Relaxed crystal structures

Ba4IrPt (R-3m), relaxed in r2SCAN:
{"group": "R-3m", "cell": {"a": 4.576, "c": 44.613}, "sites": [["Ir", "3a", 0, 0, 0], ["Pt", "3b", 0, 0, 0.5], ["Ba", "6c", 0, 0, 0.368], ["Ba", "6c", 0, 0, 0.1293]]}

Ba6IrPt (R3), relaxed in r2SCAN:
{"group": "R3", "cell": {"a": 7.911, "c": 22.755}, "sites": [["Ir", "3a", 0, 0, 0.3333], ["Pt", "3a", 0, 0, 0.6658], ["Ba", "9b", 0.3497, -0.0072, 0.0747], ["Ba", "9b", 0.6427, -0.0097, 0.9246]]}

Ba6IrSb (R3), relaxed in r2SCAN:
{"group": "R3", "cell": {"a": 8.265, "c": 23.343}, "sites": [["Ir", "3a", 0, 0, 0.3333], ["Sb", "3a", 0, 0, 0.6633], ["Ba", "9b", 0.3322, -0.0275, 0.0741], ["Ba", "9b", 0.6392, -0.0337, 0.9228]]}

Ra6IrPt (R3), relaxed in r2SCAN:
{"group": "R3", "cell": {"a": 8.11, "c": 23.278}, "sites": [["Ir", "3a", 0, 0, 0.3333], ["Pt", "3a", 0, 0, 0.6656], ["Ra", "9b", 0.3491, -0.0066, 0.075], ["Ra", "9b", 0.644, -0.0089, 0.9241]]}

Ra6IrPt2 (C2/m), relaxed in r2SCAN:
{"group": "C2/m", "cell": {"a": 8.107, "b": 14.048, "c": 8.081, "beta": 109.4}, "sites": [["Ir", "2a", 0, 0, 0], ["Pt", "4g", 0, 0.333, 0], ["Ra", "4i", 0.7478, 0, 0.22], ["Ra", "8j", 0.2357, 0.1625, 0.222]]}

Ra6IrAu (R3), relaxed in r2SCAN:
{"group": "R3", "cell": {"a": 8.244, "c": 23.319}, "sites": [["Ir", "3a", 0, 0, 0.3333], ["Au", "3a", 0, 0, 0.6651], ["Ra", "9b", 0.3399, -0.0185, 0.0763], ["Ra", "9b", 0.6423, -0.0213, 0.9227]]}

Ra6IrAg (R3), relaxed in r2SCAN:
{"group": "R3", "cell": {"a": 8.293, "c": 23.375}, "sites": [["Ir", "3a", 0, 0, 0.3333], ["Ag", "3a", 0, 0, 0.6645], ["Ra", "9b", 0.3345, -0.0238, 0.0768], ["Ra", "9b", 0.6427, -0.0274, 0.9221]]}

Ba6IrAu (R3), relaxed in r2SCAN:
{"group": "R3", "cell": {"a": 8.032, "c": 22.753}, "sites": [["Ir", "3a", 0, 0, 0.3333], ["Au", "3a", 0, 0, 0.665], ["Ba", "9b", 0.3401, -0.0194, 0.0761], ["Ba", "9b", 0.6411, -0.0225, 0.9229]]}

Ra3Ba3IrAu (R3), relaxed in r2SCAN:
{"group": "R3", "cell": {"a": 8.145, "c": 23.002}, "sites": [["Ir", "3a", 0, 0, 0.3333], ["Au", "3a", 0, 0, 0.6658], ["Ba", "9b", 0.3408, -0.0226, 0.0735], ["Ra", "9b", 0.6459, -0.0186, 0.92]]}

Ba6IrAu (C2), relaxed in r2SCAN:
{"group": "C2", "cell": {"a": 8.038, "b": 13.94, "c": 7.98, "beta": 109.54}, "sites": [["Ir", "2a", 0, 0.3333, 0], ["Au", "2a", 0, 0.665, 0], ["Ba", "4c", 0.7267, 0.9897, 0.2365], ["Ba", "4c", 0.2343, 0.1791, 0.2334], ["Ba", "4c", 0.2625, 0.832, 0.2245]]}

Ba6IrAu (Fdd2), relaxed in r2SCAN:
{"group": "Fdd2", "cell": {"a": 9.172, "b": 13.195, "c": 27.765}, "sites": [["Ir", "8a", 0, 0, 0.0833], ["Au", "8a", 0, 0, 0.9169], ["Ba", "16b", 0.2334, 0.0028, 0.0049], ["Ba", "16b", 0.0009, 0.2293, 0.0838], ["Ba", "16b", 0.2363, 0.003, 0.1605]]}
